Relaxed structures: Pm-3m TbHg(100) on Fd-3m Bi2Ru2O7(100)

4 cells of TbHg(100) on 1 of Bi2Ru2O7(100), with [001] along [011]; the film is strained by −1.8% and −1.8% in the plane and +2.2% along its normal. The learned potential PET-MAD placed the film on the substrate, for up to three pairs of terminations. DFT then relaxed up to 6 Å on each side of the interface, with the rest of the substrate held and the rest of the film rigid, and the same atoms of each slab alone.

The interface (10 Bi, 16 Hg, 35 O, 10 Ru and 16 Tb atoms), relaxed in r2SCAN+rVV10:
87
Lattice="7.2593 0 0 0 7.2593 0 0 0 40.32" pbc="T T F"
Bi 3.627 1.239 6.534
Ru 7.256 5.698 6.754
O 3.633 3.268 7.022
O 0.001 3.842 7.121
O 1.637 1.465 7.563
O 5.625 1.46 7.563
O 1.572 5.961 7.59
O 5.676 5.96 7.579
O 3.63 0.117 8.345
Bi 1.819 3.443 8.482
Bi 5.441 3.436 8.477
Ru 1.823 0.017 8.997
Ru 5.439 0.013 8.994
O 0 7.242 9.739
O 0.003 3.594 9.921
O 2.109 1.552 10.18
O 5.155 1.553 10.18
O 2.139 5.89 10.287
O 5.121 5.892 10.286
O 3.63 3.64 10.842
Bi 0 1.887 11.406
Bi 0.002 5.422 11.358
Ru 3.632 5.422 11.444
Ru 3.632 1.873 11.454
O 3.63 0 12.249
O 0 0 12.723
O 2.15 2.15 12.723
O 5.109 2.15 12.723
O 2.15 5.109 12.723
O 5.109 5.109 12.723
O 0 3.63 13.197
Bi 1.891 7.21 13.898
Ru 1.823 3.622 13.978
Ru 5.471 3.618 13.994
Bi 5.452 7.114 14.088
O 3.638 3.484 14.745
O 1.476 5.129 15.132
O 5.877 5.172 15.176
O 1.621 2.204 15.373
O 5.815 2.198 15.393
O 0.037 0.077 15.485
O 3.583 0.074 15.849
Ru 0.083 1.831 16.508
Bi 3.579 2.162 16.517
Ru 0.078 5.589 16.498
Bi 2.876 5.622 17.071
O 0.007 3.665 17.459
O 1.692 1.602 17.814
Ru 0.772 7.141 18.127
Bi 5.611 5.166 18.473
Tb 0.67 2.888 19.506
O 2.871 3.485 19.817
O 4.528 6.776 20.035
O 1.542 0.325 20.143
O 6.124 1.802 20.25
Tb 3.983 1.689 20.407
Tb 2.691 5.559 20.614
O 0.576 4.87 20.706
Tb 6.728 6.937 20.8
Hg 1.208 3.805 22.883
Hg 4.849 4.067 22.938
Hg 1.505 0.399 23.081
Hg 4.714 0.308 23.206
Tb 6.681 2.11 24.678
Tb 3.07 2.297 24.73
Tb 6.742 5.803 24.718
Tb 3.041 5.717 24.766
Hg 1.253 0.352 26.644
Hg 4.883 0.352 26.644
Hg 1.253 3.982 26.644
Hg 4.883 3.982 26.644
Tb 3.068 2.167 28.533
Tb 6.697 2.167 28.533
Tb 3.068 5.796 28.533
Tb 6.697 5.796 28.533
Hg 1.257 0.358 30.438
Hg 4.887 0.358 30.438
Hg 1.257 3.988 30.438
Hg 4.887 3.988 30.438
Tb 3.068 2.162 32.334
Tb 6.698 2.162 32.334
Tb 3.068 5.792 32.334
Tb 6.698 5.792 32.334
Hg 1.253 0.346 34.043
Hg 4.882 0.346 34.043
Hg 1.253 3.976 34.043
Hg 4.882 3.976 34.043

The strained slab of Pm-3m TbHg(100) alone (16 Hg and 16 Tb atoms), relaxed in r2SCAN+rVV10:
32
Lattice="7.2593 0 0 0 7.2593 0 0 0 26.88" pbc="T T F"
Tb 3.588 1.98 6.932
Tb 7.218 1.984 6.932
Tb 3.589 5.609 6.932
Tb 7.218 5.613 6.932
Hg 1.774 0.169 8.708
Hg 5.403 0.169 8.707
Hg 1.774 3.799 8.707
Hg 5.403 3.799 8.709
Tb 3.588 1.985 10.671
Tb 7.218 1.981 10.67
Tb 3.588 5.614 10.671
Tb 7.217 5.611 10.671
Hg 1.773 0.168 12.538
Hg 5.402 0.168 12.538
Hg 1.773 3.798 12.538
Hg 5.402 3.798 12.538
Tb 3.588 1.983 14.426
Tb 7.217 1.983 14.426
Tb 3.588 5.613 14.426
Tb 7.217 5.613 14.426
Hg 1.777 0.174 16.331
Hg 5.407 0.174 16.331
Hg 1.777 3.804 16.331
Hg 5.407 3.804 16.331
Tb 3.588 1.979 18.227
Tb 7.218 1.979 18.227
Tb 3.588 5.608 18.227
Tb 7.218 5.608 18.227
Hg 1.773 0.163 19.936
Hg 5.402 0.163 19.936
Hg 1.773 3.793 19.936
Hg 5.402 3.793 19.936
